Relaxed structures: Fe(110) on AlF3(01−12) (rhombohedral trifluoride structure)

The metal film is strained to fit the substrate, and the learned potential PET-MAD placed it. DFT then relaxed the substrate's upper half and the film's two nearest planes, with the rest of the film rigid.

The substrate's slab alone (18 Al and 54 F atoms), relaxed in r2SCAN+rVV10:
72
Lattice="0 5.0022 0 -14.4046 0 0 0 0 29.0283" pbc="T T F"
F -11.52 2.199 5.5
F -6.719 2.199 5.5
F -1.917 2.199 5.5
F -13.115 0.629 6.813
F -8.313 0.629 6.813
F -3.512 0.629 6.813
F -13.511 3.173 6.856
F -8.71 3.173 6.856
F -3.908 3.173 6.856
Al -12.036 2.1 7.082
Al -7.235 2.1 7.082
Al -2.433 2.1 7.082
Al -14.403 4.584 7.382
Al -9.601 4.584 7.382
Al -4.8 4.584 7.382
F -10.636 0.99 7.54
F -5.834 0.99 7.54
F -1.033 0.99 7.54
F -11.048 3.596 7.564
F -6.246 3.596 7.564
F -1.445 3.596 7.564
F -12.464 2.004 8.924
F -7.662 2.004 8.924
F -2.861 2.004 8.924
F -13.858 4.514 9.027
F -9.056 4.514 9.027
F -4.255 4.514 9.027
F -11.046 0.427 10.357
F -6.245 0.427 10.357
F -1.443 0.427 10.357
F -10.561 2.929 10.357
F -5.759 2.929 10.357
F -0.957 2.929 10.357
Al -12.004 1.911 10.707
Al -7.202 1.911 10.707
Al -2.401 1.911 10.707
Al -9.603 4.412 10.707
Al -4.801 4.412 10.707
Al 0 4.412 10.707
F -13.439 0.895 11.068
F -8.637 0.895 11.068
F -3.836 0.895 11.068
F -12.961 3.383 11.068
F -8.159 3.383 11.068
F -3.357 3.383 11.068
F -11.446 1.808 12.387
F -6.645 1.808 12.387
F -1.843 1.808 12.387
F -10.06 4.319 12.489
F -5.258 4.319 12.489
F -0.457 4.319 12.489
F -13.44 2.727 13.85
F -8.639 2.727 13.85
F -3.837 2.727 13.85
F -13.029 0.33 13.872
F -8.228 0.33 13.872
F -3.426 0.33 13.872
Al -11.994 1.738 14.03
Al -7.192 1.738 14.03
Al -2.39 1.738 14.03
Al -9.627 4.222 14.332
Al -4.826 4.222 14.332
Al -0.024 4.222 14.332
F -10.708 0.689 14.602
F -5.907 0.689 14.602
F -1.105 0.689 14.602
F -11.102 3.148 14.559
F -6.3 3.148 14.559
F -1.499 3.148 14.559
F -13.913 4.124 15.913
F -9.111 4.124 15.913
F -4.309 4.124 15.913

The strained film alone (48 Fe atoms), relaxed in r2SCAN+rVV10:
48
Lattice="0 5.0022 0 -14.4046 0 0 0 0 29.0283" pbc="T T F"
Fe -11.951 0.728 18.271
Fe -4.749 0.728 18.271
Fe -9.55 1.562 18.271
Fe -2.348 1.562 18.271
Fe -14.352 2.395 18.271
Fe -7.15 2.395 18.271
Fe -11.951 3.229 18.271
Fe -4.749 3.229 18.271
Fe -9.55 4.063 18.271
Fe -2.348 4.063 18.271
Fe -14.352 4.896 18.271
Fe -7.15 4.896 18.271
Fe -8.342 0.738 20.213
Fe -1.14 0.738 20.213
Fe -13.143 1.572 20.213
Fe -5.941 1.572 20.213
Fe -10.743 2.406 20.213
Fe -3.54 2.406 20.213
Fe -8.342 3.239 20.213
Fe -1.14 3.239 20.213
Fe -13.143 4.073 20.213
Fe -5.941 4.073 20.213
Fe -10.743 4.907 20.213
Fe -3.54 4.907 20.213
Fe -11.947 0.733 22.204
Fe -4.745 0.733 22.204
Fe -9.547 1.567 22.204
Fe -2.344 1.567 22.204
Fe -14.348 2.401 22.204
Fe -7.146 2.401 22.204
Fe -11.947 3.234 22.204
Fe -4.745 3.234 22.204
Fe -9.547 4.068 22.204
Fe -2.344 4.068 22.204
Fe -14.348 4.902 22.204
Fe -7.146 4.902 22.204
Fe -8.346 0.733 24.222
Fe -1.144 0.733 24.222
Fe -13.148 1.567 24.222
Fe -5.946 1.567 24.222
Fe -10.747 2.401 24.222
Fe -3.545 2.401 24.222
Fe -8.346 3.234 24.222
Fe -1.144 3.234 24.222
Fe -13.148 4.068 24.222
Fe -5.946 4.068 24.222
Fe -10.747 4.902 24.222
Fe -3.545 4.902 24.222
